Relaxed structures from a DFT study of Al(N(CH3)2)(CH3) adsorbed on Mo(111)

They can include metastable forms and reference structures, such as a clean host or a free molecule. Learned potentials proposed many of the starting structures, and made any amorphous part.

A slab (AlC3H9Mo84N), relaxed in rev-vdW-DF2 with the first 42 atoms held:
98
Lattice="11.7814 0 0 -5.8907 10.203 0 0 0 27.5" pbc="T T F"
Mo 9.257 0.486 6
Mo 1.683 1.943 6
Mo 5.891 3.401 6
Mo -1.683 4.859 6
Mo 2.525 6.316 6
Mo 6.732 7.774 6
Mo -0.841 9.231 6
Mo 6.732 0.972 6.909
Mo -0.841 2.429 6.909
Mo 3.366 3.887 6.909
Mo 7.574 5.344 6.909
Mo 0 6.802 6.909
Mo 4.208 8.26 6.909
Mo -3.366 9.717 6.909
Mo 0 0 7.818
Mo 4.208 1.458 7.818
Mo 8.415 2.915 7.818
Mo 0.842 4.373 7.818
Mo 5.049 5.83 7.818
Mo -2.525 7.288 7.818
Mo 1.683 8.745 7.818
Mo 9.257 0.486 8.727
Mo 1.683 1.943 8.727
Mo 5.891 3.401 8.727
Mo -1.683 4.859 8.727
Mo 2.525 6.316 8.727
Mo 6.732 7.774 8.727
Mo -0.841 9.231 8.727
Mo 6.732 0.972 9.636
Mo -0.841 2.429 9.636
Mo 3.366 3.887 9.636
Mo 7.574 5.344 9.636
Mo 0 6.802 9.636
Mo 4.208 8.26 9.636
Mo -3.366 9.717 9.636
Mo 0 0 10.545
Mo 4.208 1.458 10.545
Mo 8.415 2.915 10.545
Mo 0.842 4.373 10.545
Mo 5.049 5.83 10.545
Mo -2.525 7.288 10.545
Mo 1.683 8.745 10.545
Mo 9.258 0.488 11.468
Mo 1.683 1.938 11.468
Mo 5.894 3.397 11.465
Mo -1.689 4.863 11.469
Mo 2.522 6.317 11.451
Mo 6.738 7.778 11.466
Mo -0.843 9.233 11.468
Mo 6.727 0.969 12.406
Mo -0.843 2.424 12.395
Mo 3.368 3.879 12.39
Mo 7.576 5.344 12.396
Mo -0.008 6.797 12.393
Mo 4.211 8.258 12.395
Mo -3.369 9.707 12.404
Mo 5.055 5.823 13.245
Mo 4.196 1.468 13.287
Mo 8.418 2.921 13.291
Mo 0.833 4.363 13.25
Mo -2.515 7.283 13.302
Mo 1.675 8.745 13.282
Mo 5.874 10.191 13.294
Mo 2.53 6.288 14.177
Mo 9.229 0.481 14.296
Mo 1.654 1.946 14.279
Mo 5.892 3.427 14.289
Mo -1.646 4.853 14.295
Mo 6.714 7.739 14.294
Mo -0.846 9.243 14.301
Mo 6.71 1.007 15.024
Mo -0.844 2.424 15.024
Mo 3.353 3.896 15.027
Mo 7.574 5.348 15.032
Mo 4.188 8.224 15.04
Mo -3.384 9.715 15.017
Mo 0.021 6.794 15.058
Mo 4.179 1.469 15.732
Mo 8.416 2.923 15.738
Mo -2.53 7.299 15.749
Mo 1.669 8.741 15.742
Mo 5.868 10.199 15.739
Mo 5.072 5.812 15.85
Mo 0.836 4.333 15.861
Al 2.449 6.251 16.847
N 4.096 6.048 17.865
H 0.007 4.931 17.989
C 1.12 4.937 18.038
H 3.913 3.945 18.109
H 4.397 8.136 18.097
H 1.478 3.966 18.427
C 4.314 4.817 18.649
C 4.609 7.199 18.634
H 5.392 4.644 18.825
H 1.333 5.693 18.819
H 5.701 7.124 18.786
H 3.817 4.889 19.635
H 4.125 7.243 19.629

A slab (AlC3H9Mo84N), relaxed in rev-vdW-DF2 with the first 42 atoms held:
98
Lattice="11.7814 0 0 -5.8907 10.203 0 0 0 27.5" pbc="T T F"
Mo 9.257 0.486 6
Mo 1.683 1.943 6
Mo 5.891 3.401 6
Mo -1.683 4.859 6
Mo 2.525 6.316 6
Mo 6.732 7.774 6
Mo -0.841 9.231 6
Mo 6.732 0.972 6.909
Mo -0.841 2.429 6.909
Mo 3.366 3.887 6.909
Mo 7.574 5.344 6.909
Mo 0 6.802 6.909
Mo 4.208 8.26 6.909
Mo -3.366 9.717 6.909
Mo 0 0 7.818
Mo 4.208 1.458 7.818
Mo 8.415 2.915 7.818
Mo 0.842 4.373 7.818
Mo 5.049 5.83 7.818
Mo -2.525 7.288 7.818
Mo 1.683 8.745 7.818
Mo 9.257 0.486 8.727
Mo 1.683 1.943 8.727
Mo 5.891 3.401 8.727
Mo -1.683 4.859 8.727
Mo 2.525 6.316 8.727
Mo 6.732 7.774 8.727
Mo -0.841 9.231 8.727
Mo 6.732 0.972 9.636
Mo -0.841 2.429 9.636
Mo 3.366 3.887 9.636
Mo 7.574 5.344 9.636
Mo 0 6.802 9.636
Mo 4.208 8.26 9.636
Mo -3.366 9.717 9.636
Mo 0 0 10.545
Mo 4.208 1.458 10.545
Mo 8.415 2.915 10.545
Mo 0.842 4.373 10.545
Mo 5.049 5.83 10.545
Mo -2.525 7.288 10.545
Mo 1.683 8.745 10.545
Mo 9.258 0.488 11.468
Mo 1.683 1.938 11.468
Mo 5.894 3.397 11.465
Mo -1.689 4.863 11.469
Mo 2.522 6.317 11.451
Mo 6.738 7.778 11.466
Mo -0.843 9.233 11.468
Mo 6.727 0.969 12.406
Mo -0.843 2.424 12.395
Mo 3.368 3.879 12.389
Mo 7.576 5.344 12.396
Mo -0.008 6.798 12.393
Mo 4.211 8.259 12.395
Mo -3.369 9.707 12.404
Mo 0.834 4.363 13.249
Mo 5.055 5.823 13.245
Mo 4.196 1.468 13.287
Mo 8.418 2.921 13.291
Mo -2.515 7.283 13.302
Mo 1.675 8.745 13.282
Mo 5.873 10.191 13.294
Mo 2.53 6.288 14.176
Mo 9.229 0.48 14.296
Mo 1.654 1.946 14.28
Mo 5.892 3.427 14.29
Mo -1.646 4.852 14.295
Mo 6.714 7.738 14.295
Mo -0.846 9.244 14.301
Mo 6.71 1.007 15.024
Mo -0.844 2.425 15.024
Mo 3.352 3.896 15.027
Mo 7.574 5.348 15.032
Mo 4.187 8.224 15.04
Mo -3.384 9.715 15.017
Mo 0.022 6.794 15.057
Mo 4.178 1.469 15.732
Mo 8.416 2.924 15.738
Mo -2.529 7.299 15.749
Mo 1.669 8.741 15.742
Mo 5.868 10.199 15.739
Mo 5.073 5.811 15.849
Mo 0.836 4.333 15.861
Al 2.451 6.254 16.845
N 4.099 6.052 17.866
H 0.005 4.944 17.989
C 1.119 4.947 18.036
H 3.927 3.948 18.117
H 4.396 8.142 18.095
H 1.474 3.981 18.438
C 4.613 7.205 18.631
C 4.32 4.824 18.655
H 5.398 4.657 18.837
H 1.336 5.714 18.805
H 5.705 7.132 18.779
H 3.818 4.897 19.639
H 4.133 7.249 19.628

A slab (AlC3H9Mo84N), relaxed in rev-vdW-DF2 with the first 42 atoms held:
98
Lattice="11.7814 0 0 -5.8907 10.203 0 0 0 27.5" pbc="T T F"
Mo 9.257 0.486 6
Mo 1.683 1.943 6
Mo 5.891 3.401 6
Mo -1.683 4.859 6
Mo 2.525 6.316 6
Mo 6.732 7.774 6
Mo -0.841 9.231 6
Mo 6.732 0.972 6.909
Mo -0.841 2.429 6.909
Mo 3.366 3.887 6.909
Mo 7.574 5.344 6.909
Mo 0 6.802 6.909
Mo 4.208 8.26 6.909
Mo -3.366 9.717 6.909
Mo 0 0 7.818
Mo 4.208 1.458 7.818
Mo 8.415 2.915 7.818
Mo 0.842 4.373 7.818
Mo 5.049 5.83 7.818
Mo -2.525 7.288 7.818
Mo 1.683 8.745 7.818
Mo 9.257 0.486 8.727
Mo 1.683 1.943 8.727
Mo 5.891 3.401 8.727
Mo -1.683 4.859 8.727
Mo 2.525 6.316 8.727
Mo 6.732 7.774 8.727
Mo -0.841 9.231 8.727
Mo 6.732 0.972 9.636
Mo -0.841 2.429 9.636
Mo 3.366 3.887 9.636
Mo 7.574 5.344 9.636
Mo 0 6.802 9.636
Mo 4.208 8.26 9.636
Mo -3.366 9.717 9.636
Mo 0 0 10.545
Mo 4.208 1.458 10.545
Mo 8.415 2.915 10.545
Mo 0.842 4.373 10.545
Mo 5.049 5.83 10.545
Mo -2.525 7.288 10.545
Mo 1.683 8.745 10.545
Mo 9.245 0.485 11.46
Mo 1.692 1.951 11.459
Mo 5.891 3.401 11.465
Mo -1.684 4.861 11.466
Mo 2.527 6.319 11.468
Mo 6.735 7.766 11.463
Mo -0.843 9.232 11.471
Mo -0.843 2.423 12.338
Mo 6.733 0.969 12.404
Mo 3.364 3.884 12.405
Mo 7.57 5.335 12.405
Mo 0.002 6.795 12.406
Mo 4.214 8.259 12.396
Mo -3.376 9.713 12.396
Mo 11.772 0.01 13.222
Mo 4.202 1.451 13.294
Mo 8.421 2.911 13.295
Mo 0.832 4.366 13.293
Mo 5.042 5.832 13.296
Mo -2.532 7.294 13.291
Mo 1.686 8.741 13.294
Mo 9.277 0.469 14.273
Mo 1.669 1.917 14.267
Mo 5.89 3.396 14.293
Mo -1.696 4.872 14.274
Mo 2.51 6.303 14.297
Mo 6.715 7.794 14.287
Mo -0.84 9.227 14.3
Mo 6.747 0.972 15.027
Mo -0.842 2.41 15.031
Mo 3.349 3.871 15.027
Mo 7.567 5.345 15.025
Mo -0.008 6.793 15.031
Mo 4.234 8.284 15.034
Mo -3.417 9.719 15.032
Mo 4.208 1.451 15.734
Mo 5.035 5.823 15.739
Mo -2.538 7.293 15.735
Mo 1.68 8.731 15.736
Mo 8.444 2.895 15.758
Mo 0.807 4.327 15.757
Mo 5.891 10.173 15.889
Al -0.786 2.278 17.618
N -0.142 0.449 18.021
H 1.873 1.089 18.233
H 3.774 9.905 18.273
C 1.142 0.455 18.756
H 5.055 8.803 18.843
H -4.329 9.639 18.826
C 4.751 9.862 18.777
H -1.499 4.213 19.167
C -1.156 3.183 19.338
H 10.533 0.055 19.804
H 0.999 0.844 19.782
H 9.84 2.657 19.906
H -0.259 3.227 19.979
